Relaxed crystal structures

NaCuMgSiS4 (Pc), relaxed in r2SCAN:
{"group": "Pn", "cell": {"a": 8.296, "b": 6.414, "c": 6.25, "beta": 90.1}, "sites": [["Na", "2a", 0, 0.8323, 0], ["Si", "2a", 0.0025, 0.1874, 0.5195], ["Mg", "2a", 0.2565, 0.3243, 0.0126], ["Cu", "2a", 0.7501, 0.318, 0.0182], ["S", "2a", 0.2118, 0.3397, 0.4018], ["S", "2a", 0.7912, 0.3191, 0.3835], ["S", "2a", 0.0123, 0.8623, 0.4422], ["S", "2a", 0.9934, 0.2343, 0.8577]]}

LiCaCuSiS4 (Pc), relaxed in r2SCAN:
{"group": "Pn", "cell": {"a": 8.601, "b": 6.207, "c": 6.078, "beta": 89.62}, "sites": [["Ca", "2a", 0, 0.789, 0], ["Si", "2a", 0.0023, 0.1869, 0.5438], ["Li", "2a", 0.2533, 0.3077, 0.0246], ["Cu", "2a", 0.7512, 0.312, 0.0404], ["S", "2a", 0.2023, 0.3406, 0.4139], ["S", "2a", 0.7993, 0.3266, 0.41], ["S", "2a", 0.0124, 0.8505, 0.4707], ["S", "2a", 0.9932, 0.2292, 0.8922]]}

LiCaCuSiS4 (I-4), relaxed in r2SCAN:
{"group": "I-4", "cell": {"a": 6.22, "c": 7.963}, "sites": [["Ca", "2a", 0, 0, 0], ["Si", "2b", 0, 0, 0.5], ["Li", "2c", 0, 0.5, 0.25], ["Cu", "2d", 0, 0.5, 0.75], ["S", "8g", 0.2061, 0.1928, 0.3499]]}

KCuMgSiS4 (Pc), relaxed in r2SCAN:
{"group": "Pn", "cell": {"a": 8.852, "b": 6.271, "c": 6.336, "beta": 90.45}, "sites": [["K", "2a", 0, 0.8009, 0], ["Si", "2a", 0.0015, 0.1999, 0.516], ["Mg", "2a", 0.2558, 0.3173, 0.0044], ["Cu", "2a", 0.7561, 0.3172, 0.0074], ["S", "2a", 0.1944, 0.3456, 0.3817], ["S", "2a", 0.8061, 0.3256, 0.3663], ["S", "2a", 0.0111, 0.8614, 0.4772], ["S", "2a", 0.9957, 0.2749, 0.8457]]}

LiCaCuGeS4 (Pc), relaxed in r2SCAN:
{"group": "Pn", "cell": {"a": 8.581, "b": 6.378, "c": 6.197, "beta": 89.9}, "sites": [["Ca", "2a", 0, 0.8012, 0], ["Ge", "2a", 0.0026, 0.1854, 0.5322], ["Li", "2a", 0.2545, 0.3162, 0.0159], ["Cu", "2a", 0.753, 0.3159, 0.0272], ["S", "2a", 0.2103, 0.347, 0.3999], ["S", "2a", 0.7914, 0.3304, 0.3921], ["S", "2a", 0.0135, 0.8429, 0.4567], ["S", "2a", 0.9936, 0.2248, 0.89]]}

LiSrCuSiS4 (Pc), relaxed in r2SCAN:
{"group": "Pn", "cell": {"a": 8.924, "b": 6.106, "c": 6.161, "beta": 89.91}, "sites": [["Sr", "2a", 0, 0.7519, 0], ["Si", "2a", 0.0016, 0.1977, 0.5262], ["Li", "2a", 0.2543, 0.2966, 0.0062], ["Cu", "2a", 0.7531, 0.3044, 0.0162], ["S", "2a", 0.1919, 0.348, 0.385], ["S", "2a", 0.8079, 0.3338, 0.381], ["S", "2a", 0.0138, 0.853, 0.4754], ["S", "2a", 0.9926, 0.2441, 0.8702]]}

LiSrCuSiS4 (P1), relaxed in r2SCAN:
{"group": "P1", "cell": {"a": 8.914, "b": 6.097, "c": 6.177, "alpha": 95.07, "beta": 90, "gamma": 89.7}, "sites": [["Sr", "1a", 0, 0.7519, 0], ["Sr", "1a", 0.5026, 0.2448, 0.5661], ["Si", "1a", 0.0039, 0.1594, 0.5494], ["Si", "1a", 0.5014, 0.771, 0.0603], ["Li", "1a", 0.2566, 0.2706, 0.0403], ["Li", "1a", 0.754, 0.6673, 0.5236], ["Cu", "1a", 0.7572, 0.2739, 0.0445], ["Cu", "1a", 0.2518, 0.6571, 0.5387], ["S", "1a", 0.1971, 0.2911, 0.4153], ["S", "1a", 0.691, 0.6072, 0.9103], ["S", "1a", 0.807, 0.2793, 0.4099], ["S", "1a", 0.3099, 0.623, 0.9033], ["S", "1a", 0.0143, 0.8084, 0.4909], ["S", "1a", 0.5151, 0.1125, 1.0194], ["S", "1a", 0.9965, 0.2289, 0.8941], ["S", "1a", 0.4903, 0.7359, 0.402]]}

NaCuSiS3 (Cc), relaxed in r2SCAN:
{"group": "Cc", "cell": {"a": 11.707, "b": 6.898, "c": 6.036, "beta": 89.31}, "sites": [["Na", "4a", 0.18, 0.3335, 0.97], ["Cu", "4a", 0.862, 0.3468, 0.0289], ["Si", "4a", 0.0164, 0.1613, 0.4977], ["S", "4a", 0.1799, 0.2665, 0.4351], ["S", "4a", 0.8841, 0.3448, 0.3995], ["S", "4a", 0.9843, 0.1274, 0.8592]]}

Li2SrCaCu2Si2S8 (P1), relaxed in r2SCAN:
{"group": "P1", "cell": {"a": 8.815, "b": 6.082, "c": 6.123, "alpha": 94.49, "beta": 89.89, "gamma": 89.79}, "sites": [["Ca", "1a", 0, 0.755, 0], ["Sr", "1a", 0.5028, 0.2555, 0.5789], ["Si", "1a", 0.0033, 0.1658, 0.5589], ["Si", "1a", 0.5009, 0.7895, 0.0784], ["Li", "1a", 0.2524, 0.2814, 0.0544], ["Li", "1a", 0.7542, 0.6851, 0.5363], ["Cu", "1a", 0.7575, 0.2914, 0.0596], ["Cu", "1a", 0.2485, 0.6712, 0.5583], ["S", "1a", 0.198, 0.3066, 0.432], ["S", "1a", 0.6961, 0.6301, 0.9293], ["S", "1a", 0.8067, 0.2993, 0.4269], ["S", "1a", 0.3037, 0.6435, 0.9253], ["S", "1a", 0.0131, 0.8178, 0.4806], ["S", "1a", 0.5133, 0.1311, 0.0354], ["S", "1a", 0.995, 0.2157, 0.9089], ["S", "1a", 0.4902, 0.7507, 0.4215]]}

LiCaCuSiS4 (P31), relaxed in r2SCAN:
{"group": "P3_1", "cell": {"a": 6.083, "c": 14.917}, "sites": [["Ca", "3a", 0.0097, 0.5242, 0.1667], ["Si", "3a", 0.2569, 0.2505, 0.0005], ["Cu", "3a", 0.5728, 0.8942, 0.0763], ["Li", "3a", 0.8948, 0.5707, 0.9262], ["S", "3a", 0.2199, 0.885, 0.0122], ["S", "3a", 0.8862, 0.2028, 0.9926], ["S", "3a", 0.4583, 0.4872, 0.1107], ["S", "3a", 0.4752, 0.4319, 0.8856]]}

LiCaCuSiS4 (P21/c), relaxed in r2SCAN:
{"group": "P2_1/n", "cell": {"a": 8.405, "b": 12.166, "c": 6.189, "beta": 90.64}, "sites": [["Ca", "4e", 0.7565, 0.3373, 0.4032], ["Si", "4e", 0.2373, 0.3982, 0.3163], ["Li", "4e", 0.4941, 0.3827, 0.827], ["Cu", "4e", 0.0026, 0.3512, 0.8189], ["S", "4e", 0.45, 0.3262, 0.1926], ["S", "4e", 0.0455, 0.3063, 0.1821], ["S", "4e", 0.2355, 0.5597, 0.1925], ["S", "4e", 0.2319, 0.4115, 0.6603]]}
